Relaxed structures from a DFT study of Si substituting for Co at the coincidence interface of B20 CoSi(001) with N-terminated TiN(111)

They can include metastable forms and reference structures, such as a clean host or a free molecule. Learned potentials proposed many of the starting structures, and made any amorphous part.

A periodic cell (Co71N60Si73Ti45), relaxed in r2SCAN with the first 54 atoms held:
249
Lattice="8.7644 0 0 -4.3822 13.1466 0 0.7467 -0.1852 22.2947" pbc="T T T"
Ti 0.09 1.75 17.892
Ti 5.977 6.956 17.897
Ti 0.124 12.297 17.925
Ti 6.015 1.684 18.019
Ti 1.597 4.384 18.033
Ti 4.493 4.379 17.973
Ti 3.064 6.923 18.027
Ti 3.074 1.722 18.06
Ti 7.395 4.309 18.058
Ti 0.034 7.047 18.051
Ti 1.582 9.596 18.06
Ti 4.477 9.56 18.067
Ti -1.312 9.662 18.142
Ti -2.784 12.291 18.069
Ti 3.059 12.15 18.187
N 5.948 5.239 18.941
N 3.077 0.031 19.008
N 5.958 -0.015 18.958
N 1.532 2.603 18.969
N 4.574 2.638 19.04
N 7.462 2.602 19.043
N 3.011 5.203 19.038
N 0.084 5.272 19.012
N 8.906 0.105 19.114
N 4.559 7.703 19.064
N -1.406 7.953 19.092
N 0.186 10.664 19.104
N 1.567 7.877 19.211
N 3.033 10.432 19.178
N -2.846 10.471 19.238
Co 2.188 0.262 20.638
Si 5.327 7.133 20.629
Co -2.133 9.058 20.647
Co 2.132 9.245 20.639
Co 6.234 0.248 20.744
Si 5.294 2.733 20.652
Si 1.304 2.799 20.677
Si 0.887 11.247 20.675
Si -0.209 4.94 20.756
Co 2.172 4.979 20.778
Co 6.237 5.01 20.767
Si 1.281 7.085 20.806
Si -3.098 11.272 20.809
Si 8.546 0.301 20.894
Co 7.627 2.656 21.034
Co 3.392 11.308 21.538
Si 4.17 0.264 21.617
Si -0.113 9.065 21.648
Si 4.188 4.735 21.657
Co -0.956 6.961 21.7
Si 4.215 9.076 21.666
Co 3.294 2.582 21.787
Co 3.347 6.999 21.851
Co -1.056 11.274 21.852
Co 0.274 1.773 0.303
Co 4.821 1.879 0.51
Si 5.756 4.085 0.541
Si 1.228 4.108 0.641
Co 0.411 6.207 0.635
Co 4.811 10.548 0.625
Co 0.452 10.612 0.635
Si 1.314 12.826 0.609
Si -3.144 12.876 0.631
Co 4.82 6.248 0.677
Si 5.69 8.433 0.672
Si 1.281 8.495 0.718
Si 7.014 1.882 1.283
Si 2.673 1.856 1.485
Co -0.851 3.969 1.546
Co 3.58 4.009 1.549
Si -1.695 6.209 1.459
Si 2.658 10.677 1.465
Co 3.531 12.79 1.521
Si 2.682 6.245 1.558
Co -0.828 8.385 1.575
Co 3.559 8.417 1.598
Si -1.693 10.617 1.568
Co -0.832 12.792 1.554
Co 1.322 0.565 2.785
Co 5.728 0.569 2.764
Si 0.457 2.673 2.813
Si 4.883 2.682 2.809
Co 1.336 4.916 2.812
Co 5.743 4.912 2.794
Co 1.344 9.336 2.844
Co 5.723 9.313 2.843
Si 4.849 11.467 2.85
Si 0.482 7.065 2.88
Si 4.88 7.062 2.877
Si 0.483 11.478 2.866
Si 7.849 0.519 3.635
Si 3.484 0.507 3.668
Co 2.604 2.727 3.694
Co 6.995 2.725 3.701
Si -0.889 4.874 3.667
Si 3.501 4.874 3.673
Co -1.751 7.114 3.732
Co 2.619 7.121 3.741
Si -0.888 9.263 3.704
Si 3.476 9.284 3.701
Co -1.768 11.511 3.736
Co 2.618 11.521 3.718
Co 0.421 1.823 4.974
Co 4.816 1.818 4.974
Si 5.687 4.048 5.024
Si 1.296 4.066 5.02
Co 0.433 6.217 5.021
Co 4.823 6.207 5.007
Si 5.685 8.449 5.045
Co 0.423 10.61 5.009
Co 4.797 10.608 5.009
Si -3.101 12.835 5.027
Si 1.287 12.827 5.05
Si 1.299 8.455 5.066
Si 2.672 1.858 5.838
Si 7.048 1.865 5.852
Co -0.846 4.022 5.897
Co 3.542 3.995 5.872
Si -1.683 6.265 5.875
Si 2.677 6.266 5.867
Co -0.834 8.391 5.936
Co 3.533 8.418 5.915
Si -1.705 10.654 5.866
Si 2.647 10.66 5.879
Co -0.849 12.777 5.915
Co 3.512 12.771 5.909
Co 5.784 4.923 7.142
Co 1.353 0.544 7.153
Co 5.734 0.53 7.174
Si 4.852 2.631 7.218
Si 0.501 2.708 7.157
Co 1.354 4.94 7.16
Si 4.896 7.096 7.196
Co 5.764 9.323 7.161
Co 1.34 9.37 7.178
Si 4.856 11.487 7.2
Si 0.499 7.124 7.319
Si 0.463 11.485 7.373
Si 3.47 4.844 7.985
Si -0.807 9.368 8.027
Si 7.806 0.441 8.088
Si 3.493 0.482 8.092
Co 2.652 2.722 8.08
Co 7.009 2.763 8.087
Si -0.852 4.887 8.089
Co 2.62 7.124 8.106
Si 3.411 9.228 8.073
Co -1.759 11.468 8.116
Co -1.701 7.139 8.31
Co 2.436 11.55 8.465
Co 0.391 1.859 9.169
Co 4.793 6.118 9.177
Co 4.74 10.589 9.201
Si 5.554 3.951 9.296
Si 5.613 8.508 9.317
Co 4.814 1.779 9.426
Si 1.355 4.079 9.386
Co 0.501 6.231 9.405
Si -3.15 12.882 9.393
Co 0.226 10.271 10.044
Si 1.224 12.839 10.144
Si 7.106 1.851 10.213
Si 2.775 6.032 10.248
Si 2.338 1.867 10.348
Si -0.893 8.154 10.275
Si 1.465 8.18 10.319
Co 3.7 8.153 10.263
Co -1.088 12.832 10.265
Co 3.56 3.84 10.412
Co -0.663 4.03 10.351
Si 6.614 5.714 10.425
Si 2.799 10.346 10.366
Si -2.091 10.683 10.384
Co 3.631 12.869 10.381
N 7.365 2.637 11.799
N 3.03 5.245 11.844
N 1.635 2.457 11.925
N 4.482 2.695 11.893
N 0.036 5.174 11.925
N 1.591 13.005 11.923
N 8.913 -0.064 12.017
N 5.987 5.383 12.018
N -1.323 7.88 11.952
N 4.482 7.906 12.004
N -2.742 10.485 12.005
N 0.163 10.462 12.027
N 3.045 -0.012 12.076
N 1.513 7.856 12.07
N 2.992 10.519 12.072
Ti 7.441 0.831 12.948
Ti 4.51 0.959 12.885
Ti 0.142 3.47 12.871
Ti 3.035 3.499 12.995
Ti 5.928 3.531 13.001
Ti 1.518 6.084 13.02
Ti 4.503 6.197 13.03
Ti 3.061 8.738 12.995
Ti -1.283 11.429 13
Ti 4.526 11.406 13.014
Ti 1.575 0.822 13.095
Ti -1.302 6.13 13.116
Ti 5.946 8.746 13.057
Ti 0.116 8.812 13.107
Ti 1.55 11.367 13.138
N 5.959 1.746 14.223
N 1.56 4.334 14.249
N 0.101 1.722 14.273
N 3.068 1.743 14.28
N 7.431 4.348 14.258
N 4.487 4.394 14.254
N 0.125 6.989 14.334
N 3.009 6.997 14.301
N 5.96 7.027 14.303
N -1.345 9.637 14.346
N 4.495 9.627 14.321
N -2.806 12.225 14.334
N 0.122 12.251 14.338
N 3.055 12.255 14.309
N 1.579 9.616 14.37
Ti 7.422 2.645 15.434
Ti 3.049 -0.009 15.507
Ti 5.981 0.03 15.482
Ti 1.576 2.613 15.48
Ti 4.512 2.616 15.478
Ti 0.111 5.215 15.532
Ti 3.04 5.24 15.478
Ti 5.951 5.272 15.483
Ti -1.338 7.891 15.54
Ti 4.475 7.871 15.532
Ti 8.866 -0.062 15.565
Ti 1.573 7.866 15.552
Ti -2.788 10.489 15.567
Ti 0.098 10.494 15.579
Ti 3.047 10.487 15.573
N 1.591 0.858 16.73
N 4.506 0.903 16.711
N 7.424 0.866 16.692
N 0.109 3.495 16.688
N 3.031 3.489 16.703
N 5.971 3.491 16.677
N -1.323 6.121 16.714
N 1.562 6.121 16.741
N 4.476 6.1 16.711
N 3.033 8.724 16.802
N 0.108 8.777 16.799
N 5.962 8.77 16.765
N -1.361 11.389 16.774
N 1.614 11.383 16.751
N 4.495 11.365 16.815

A periodic cell (Co71N60Si73Ti45), relaxed in r2SCAN with the first 54 atoms held:
249
Lattice="8.7644 0 0 -4.3822 13.1466 0 0.7467 -0.1852 22.2947" pbc="T T T"
Ti 0.09 1.75 17.892
Ti 5.977 6.956 17.897
Ti 0.124 12.297 17.925
Ti 6.015 1.684 18.019
Ti 1.597 4.384 18.033
Ti 4.493 4.379 17.973
Ti 3.064 6.923 18.027
Ti 3.074 1.722 18.06
Ti 7.395 4.309 18.058
Ti 0.034 7.047 18.051
Ti 1.582 9.596 18.06
Ti 4.477 9.56 18.067
Ti -1.312 9.662 18.142
Ti -2.784 12.291 18.069
Ti 3.059 12.15 18.187
N 5.948 5.239 18.941
N 3.077 0.031 19.008
N 5.958 -0.015 18.958
N 1.532 2.603 18.969
N 4.574 2.638 19.04
N 7.462 2.602 19.043
N 3.011 5.203 19.038
N 0.084 5.272 19.012
N 8.906 0.105 19.114
N 4.559 7.703 19.064
N -1.406 7.953 19.092
N 0.186 10.664 19.104
N 1.567 7.877 19.211
N 3.033 10.432 19.178
N -2.846 10.471 19.238
Co 2.188 0.262 20.638
Si 5.327 7.133 20.629
Co -2.133 9.058 20.647
Co 2.132 9.245 20.639
Co 6.234 0.248 20.744
Si 5.294 2.733 20.652
Si 1.304 2.799 20.677
Si 0.887 11.247 20.675
Si -0.209 4.94 20.756
Co 2.172 4.979 20.778
Co 6.237 5.01 20.767
Si 1.281 7.085 20.806
Si -3.098 11.272 20.809
Si 8.546 0.301 20.894
Co 7.627 2.656 21.034
Co 3.392 11.308 21.538
Si 4.17 0.264 21.617
Si -0.113 9.065 21.648
Si 4.188 4.735 21.657
Co -0.956 6.961 21.7
Si 4.215 9.076 21.666
Co 3.294 2.582 21.787
Co 3.347 6.999 21.851
Co -1.056 11.274 21.852
Co 0.276 1.77 0.302
Co 4.823 1.876 0.506
Si 5.755 4.083 0.536
Si 1.227 4.106 0.636
Co 0.41 6.206 0.632
Co 4.812 10.548 0.624
Co 0.454 10.612 0.634
Si 1.316 12.822 0.608
Si -3.144 12.872 0.631
Co 4.82 6.249 0.673
Si 5.691 8.434 0.673
Si 1.282 8.495 0.717
Si 7.015 1.875 1.279
Si 2.673 1.849 1.48
Co -0.852 3.963 1.537
Co 3.581 4.004 1.543
Si -1.696 6.208 1.456
Si 2.66 10.675 1.466
Co 3.535 12.784 1.522
Si 2.683 6.243 1.554
Co -0.828 8.386 1.574
Co 3.561 8.418 1.597
Si -1.691 10.616 1.569
Co -0.829 12.786 1.551
Co 1.325 0.555 2.786
Co 5.733 0.561 2.763
Si 0.456 2.663 2.803
Si 4.885 2.674 2.802
Co 1.336 4.909 2.801
Co 5.742 4.905 2.782
Co 1.348 9.335 2.843
Co 5.726 9.313 2.845
Si 0.482 7.064 2.871
Si 4.881 7.063 2.869
Si 0.487 11.472 2.869
Si 4.854 11.459 2.858
Si 7.853 0.508 3.637
Si 3.49 0.497 3.661
Co 2.605 2.719 3.681
Co 6.996 2.715 3.692
Si -0.892 4.868 3.653
Si 3.498 4.868 3.66
Co -1.755 7.115 3.724
Co 2.618 7.122 3.731
Si -0.886 9.261 3.71
Si 3.484 9.283 3.706
Co -1.76 11.499 3.744
Co 2.627 11.511 3.723
Co 0.426 1.811 4.968
Co 4.82 1.807 4.968
Si 5.682 4.041 5.007
Si 1.294 4.061 5.003
Co 0.431 6.208 4.997
Co 4.816 6.198 4.984
Co 0.426 10.608 5.018
Co 4.809 10.601 5.029
Si -3.098 12.815 5.025
Si 1.3 12.814 5.047
Si 1.3 8.455 5.059
Si 5.697 8.452 5.059
Si 2.67 1.855 5.808
Si 7.047 1.857 5.846
Si -1.693 6.256 5.847
Si 2.675 6.259 5.847
Co -0.851 4.007 5.876
Co 3.54 3.988 5.859
Co -0.829 8.415 5.938
Co 3.537 8.414 5.915
Si -1.682 10.638 5.91
Si 2.657 10.661 5.897
Co -0.836 12.742 5.897
Co 3.527 12.762 5.919
Co 1.367 0.525 7.143
Si 0.501 2.709 7.131
Co 1.363 4.936 7.143
Co 5.756 4.894 7.129
Co 5.73 0.528 7.165
Si 4.864 2.654 7.237
Si 4.878 7.07 7.163
Co 5.8 9.325 7.188
Co 1.347 9.358 7.159
Si 4.875 11.463 7.245
Si 0.503 7.118 7.266
Si 0.451 11.444 7.441
Si 3.53 0.548 7.93
Co 2.653 2.716 8.045
Si 3.481 4.829 7.989
Co -1.743 7.07 8.045
Si 7.809 0.449 8.068
Co 6.99 2.757 8.119
Si -0.885 4.881 8.052
Co 2.614 7.115 8.078
Si 3.418 9.221 8.084
Si -0.788 9.248 8.193
Co -1.705 11.521 8.349
Co 2.477 11.537 8.427
Co 0.399 1.879 9.144
Co 4.798 6.122 9.172
Co 4.756 10.543 9.244
Co 0.493 6.181 9.32
Si 5.614 8.34 9.345
Si -3.168 12.928 9.339
Si 5.652 4.028 9.368
Si 1.33 4.096 9.351
Co 4.706 1.664 9.485
Co 0.188 10.633 10.057
Si 7.147 1.858 10.222
Si 2.735 6.051 10.222
Co -1.061 8.116 10.247
Co 3.604 8.161 10.241
Si 1.426 12.842 10.19
Si 2.278 2.041 10.35
Si 1.242 8.173 10.305
Si -0.93 12.835 10.308
Co 3.594 3.901 10.359
Co -0.687 4.077 10.373
Si 6.774 5.99 10.394
Si -2.083 10.208 10.416
Si 2.763 10.343 10.359
Co 3.701 12.866 10.365
N 7.372 2.645 11.8
N 3.024 5.248 11.819
N 4.488 2.672 11.9
N 0.048 5.166 11.945
N 3.082 -0.083 11.999
N 8.921 -0.066 12.015
N 1.631 2.459 11.954
N 6.017 5.428 11.964
N 1.53 7.853 12.041
N 4.459 7.931 11.992
N -2.739 10.49 12.005
N 0.123 10.539 12.031
N 1.551 13.032 11.986
N -1.353 7.881 12.091
N 2.965 10.516 12.072
Ti 0.142 3.481 12.9
Ti 7.446 0.842 12.952
Ti 4.515 0.968 12.973
Ti 3.046 3.512 12.971
Ti 5.925 3.549 12.966
Ti 1.51 6.083 13.01
Ti 4.516 6.2 12.981
Ti 3.047 8.732 13.017
Ti 0.083 8.814 12.982
Ti 4.508 11.401 12.988
Ti 1.575 0.808 13.088
Ti -1.317 6.163 13.123
Ti 5.942 8.732 13.068
Ti -1.315 11.368 13.14
Ti 1.538 11.383 13.147
N 5.97 1.759 14.23
N 1.562 4.337 14.249
N 4.492 4.401 14.235
N 0.107 1.718 14.27
N 3.061 1.738 14.276
N 7.429 4.35 14.262
N 0.132 6.989 14.34
N 3.01 6.995 14.29
N 5.943 7.019 14.319
N 4.487 9.633 14.333
N -2.812 12.23 14.33
N 3.052 12.254 14.312
N -1.337 9.63 14.354
N 1.561 9.616 14.372
N 0.12 12.265 14.358
Ti 7.415 2.631 15.43
Ti 3.043 -0.003 15.522
Ti 5.983 0.019 15.496
Ti 1.587 2.606 15.474
Ti 4.504 2.624 15.475
Ti 0.113 5.208 15.544
Ti 3.04 5.245 15.467
Ti 5.95 5.265 15.483
Ti -1.33 7.916 15.532
Ti 1.572 7.873 15.542
Ti 4.467 7.866 15.539
Ti 8.876 -0.063 15.553
Ti -2.809 10.502 15.578
Ti 0.112 10.491 15.587
Ti 3.055 10.492 15.585
N 1.591 0.86 16.734
N 4.508 0.906 16.712
N 7.426 0.866 16.695
N 0.106 3.496 16.685
N 3.032 3.491 16.704
N 5.973 3.491 16.676
N -1.324 6.124 16.708
N 1.56 6.122 16.737
N 4.477 6.1 16.708
N 3.031 8.725 16.801
N 0.11 8.777 16.802
N 5.962 8.768 16.767
N -1.36 11.385 16.774
N 1.614 11.387 16.755
N 4.494 11.363 16.824

A periodic cell (Co71N60Si73Ti45), relaxed in r2SCAN with the first 54 atoms held:
249
Lattice="8.7644 0 0 -4.3822 13.1466 0 0.7467 -0.1852 22.2947" pbc="T T T"
Ti 0.09 1.75 17.892
Ti 5.977 6.956 17.897
Ti 0.124 12.297 17.925
Ti 6.015 1.684 18.019
Ti 1.597 4.384 18.033
Ti 4.493 4.379 17.973
Ti 3.064 6.923 18.027
Ti 3.074 1.722 18.06
Ti 7.395 4.309 18.058
Ti 0.034 7.047 18.051
Ti 1.582 9.596 18.06
Ti 4.477 9.56 18.067
Ti -1.312 9.662 18.142
Ti -2.784 12.291 18.069
Ti 3.059 12.15 18.187
N 5.948 5.239 18.941
N 3.077 0.031 19.008
N 5.958 -0.015 18.958
N 1.532 2.603 18.969
N 4.574 2.638 19.04
N 7.462 2.602 19.043
N 3.011 5.203 19.038
N 0.084 5.272 19.012
N 8.906 0.105 19.114
N 4.559 7.703 19.064
N -1.406 7.953 19.092
N 0.186 10.664 19.104
N 1.567 7.877 19.211
N 3.033 10.432 19.178
N -2.846 10.471 19.238
Co 2.188 0.262 20.638
Si 5.327 7.133 20.629
Co -2.133 9.058 20.647
Co 2.132 9.245 20.639
Co 6.234 0.248 20.744
Si 5.294 2.733 20.652
Si 1.304 2.799 20.677
Si 0.887 11.247 20.675
Si -0.209 4.94 20.756
Co 2.172 4.979 20.778
Co 6.237 5.01 20.767
Si 1.281 7.085 20.806
Si -3.098 11.272 20.809
Si 8.546 0.301 20.894
Co 7.627 2.656 21.034
Co 3.392 11.308 21.538
Si 4.17 0.264 21.617
Si -0.113 9.065 21.648
Si 4.188 4.735 21.657
Co -0.956 6.961 21.7
Si 4.215 9.076 21.666
Co 3.294 2.582 21.787
Co 3.347 6.999 21.851
Co -1.056 11.274 21.852
Co 0.272 1.771 0.297
Co 4.819 1.877 0.505
Si 5.752 4.081 0.536
Si 1.224 4.102 0.636
Co 0.406 6.201 0.627
Co 4.81 10.547 0.618
Co 0.45 10.612 0.627
Si 1.312 12.824 0.604
Si -3.145 12.875 0.625
Co 4.816 6.246 0.67
Si 5.686 8.43 0.664
Si 1.277 8.493 0.708
Si 7.011 1.877 1.276
Si 2.671 1.852 1.482
Co -0.855 3.961 1.535
Co 3.577 4.002 1.543
Si -1.7 6.201 1.453
Si 2.656 10.674 1.457
Co -0.834 12.791 1.546
Co 3.529 12.79 1.508
Si 2.677 6.236 1.55
Co -0.831 8.378 1.564
Co 3.556 8.411 1.587
Si -1.695 10.612 1.561
Co 1.318 0.56 2.776
Co 5.725 0.566 2.755
Si 0.451 2.665 2.809
Si 4.878 2.673 2.807
Co 1.331 4.902 2.802
Co 5.736 4.9 2.783
Co 1.338 9.329 2.825
Co 5.715 9.305 2.825
Si 0.479 11.475 2.85
Si 4.845 11.463 2.834
Si 0.473 7.052 2.864
Si 4.871 7.052 2.864
Si 7.846 0.514 3.624
Si 3.482 0.501 3.661
Co 2.601 2.716 3.691
Co 6.99 2.715 3.694
Si -0.899 4.859 3.655
Si 3.491 4.858 3.666
Co -1.763 7.1 3.715
Co 2.611 7.105 3.723
Si -0.9 9.251 3.687
Si 3.466 9.273 3.684
Co -1.775 11.505 3.718
Co 2.613 11.518 3.698
Co 0.416 1.811 4.971
Co 4.815 1.808 4.976
Si 1.29 4.05 5.017
Si 5.676 4.034 5.016
Co 0.422 6.194 4.993
Co 4.807 6.189 4.985
Si 1.282 8.438 5.025
Si 5.671 8.437 5.023
Co 0.41 10.605 4.975
Co 4.783 10.598 4.977
Si -3.103 12.824 5.013
Si 1.282 12.817 5.038
Si 2.677 1.85 5.838
Si 2.663 6.245 5.848
Si -1.716 10.634 5.843
Si 7.038 1.855 5.853
Co -0.854 4.001 5.886
Co 3.537 3.978 5.878
Si -1.702 6.249 5.851
Co -0.848 8.387 5.899
Co 3.518 8.395 5.891
Si 2.644 10.657 5.853
Co -0.854 12.768 5.891
Co 3.506 12.773 5.885
Co 1.363 0.534 7.132
Co 5.756 4.894 7.136
Co 1.335 9.349 7.093
Co 5.739 9.311 7.124
Co 5.725 0.507 7.174
Si 0.498 2.695 7.157
Co 1.358 4.925 7.155
Si 4.873 7.078 7.168
Si 4.831 11.467 7.164
Si 4.857 2.632 7.25
Si 0.486 7.117 7.279
Si 0.436 11.424 7.324
Si 3.484 4.823 8.005
Co -1.8 11.455 8.043
Si 3.513 0.437 8.089
Si 7.819 0.438 8.057
Co 2.649 2.702 8.093
Co 7.009 2.759 8.11
Si -0.878 4.879 8.052
Co -1.745 7.078 8.076
Co 2.603 7.094 8.076
Si 3.361 9.209 8.058
Si -0.838 9.296 8.065
Co 2.47 11.528 8.38
Co 0.417 1.83 9.169
Co 4.82 6.141 9.175
Co 4.732 10.542 9.154
Co 0.481 6.167 9.347
Si 5.68 8.435 9.334
Co 4.788 1.781 9.442
Si 5.662 4.043 9.371
Si 1.336 4.055 9.383
Si -3.109 12.842 9.36
Si 7.142 1.849 10.206
Si 2.772 6.026 10.221
Co 3.64 8.177 10.206
Co -0.946 8.392 10.192
Co -1.034 12.642 10.238
Si 1.286 12.932 10.199
Si 2.385 1.832 10.331
Co 3.66 12.832 10.318
Co 3.599 3.854 10.402
Co -0.685 4.079 10.393
Si 6.827 6.057 10.365
Si 1.345 8.067 10.351
Si 2.894 10.373 10.382
Si -2.224 10.523 10.391
Si 0.183 10.502 10.431
N 7.381 2.639 11.786
N 3.039 5.246 11.824
N 1.66 2.448 11.895
N 4.494 2.686 11.886
N 0.062 5.17 11.942
N 6.033 5.466 11.925
N 8.899 -0.07 12.003
N 4.464 7.935 11.989
N 1.563 13.014 11.989
N 3.07 -0.031 12.055
N 1.527 7.85 12.094
N -1.338 7.896 12.053
N -2.761 10.496 12.058
N 2.97 10.526 12.101
N 0.19 10.503 12.167
Ti 7.451 0.85 12.944
Ti 4.51 0.974 12.935
Ti 0.162 3.467 12.877
Ti 3.048 3.506 12.987
Ti 5.94 3.555 12.961
Ti 1.518 6.07 13.014
Ti 4.528 6.199 12.977
Ti 3.057 8.736 13.019
Ti 4.513 11.424 13.028
Ti 1.586 0.827 13.07
Ti -1.316 6.16 13.114
Ti 0.069 8.745 13.075
Ti 5.948 8.739 13.053
Ti -1.32 11.461 13.057
Ti 1.583 11.409 13.23
N 5.97 1.765 14.222
N 1.569 4.336 14.245
N 4.5 4.406 14.229
N 0.111 1.727 14.264
N 3.065 1.746 14.275
N 7.434 4.354 14.25
N 0.134 6.989 14.345
N 3.018 6.994 14.298
N 5.952 7.023 14.311
N 4.493 9.631 14.345
N -2.803 12.237 14.34
N 3.069 12.267 14.336
N -1.339 9.637 14.373
N 1.578 9.614 14.406
N 0.115 12.264 14.374
Ti 7.422 2.647 15.427
Ti 3.05 0.003 15.519
Ti 5.989 0.042 15.504
Ti 1.582 2.615 15.476
Ti 4.513 2.629 15.471
Ti 0.116 5.213 15.533
Ti 3.047 5.244 15.467
Ti 5.951 5.265 15.475
Ti 4.477 7.868 15.536
Ti 8.872 -0.056 15.563
Ti -1.338 7.895 15.55
Ti 1.582 7.872 15.559
Ti -2.796 10.486 15.583
Ti 0.109 10.486 15.601
Ti 3.062 10.481 15.61
N 1.595 0.866 16.735
N 4.508 0.913 16.715
N 7.429 0.875 16.698
N 0.11 3.497 16.685
N 3.034 3.493 16.701
N 5.975 3.495 16.673
N -1.323 6.118 16.713
N 1.564 6.118 16.742
N 4.48 6.097 16.707
N 3.036 8.72 16.808
N 0.109 8.774 16.805
N 5.963 8.769 16.772
N -1.36 11.388 16.776
N 1.615 11.389 16.761
N 4.503 11.369 16.826
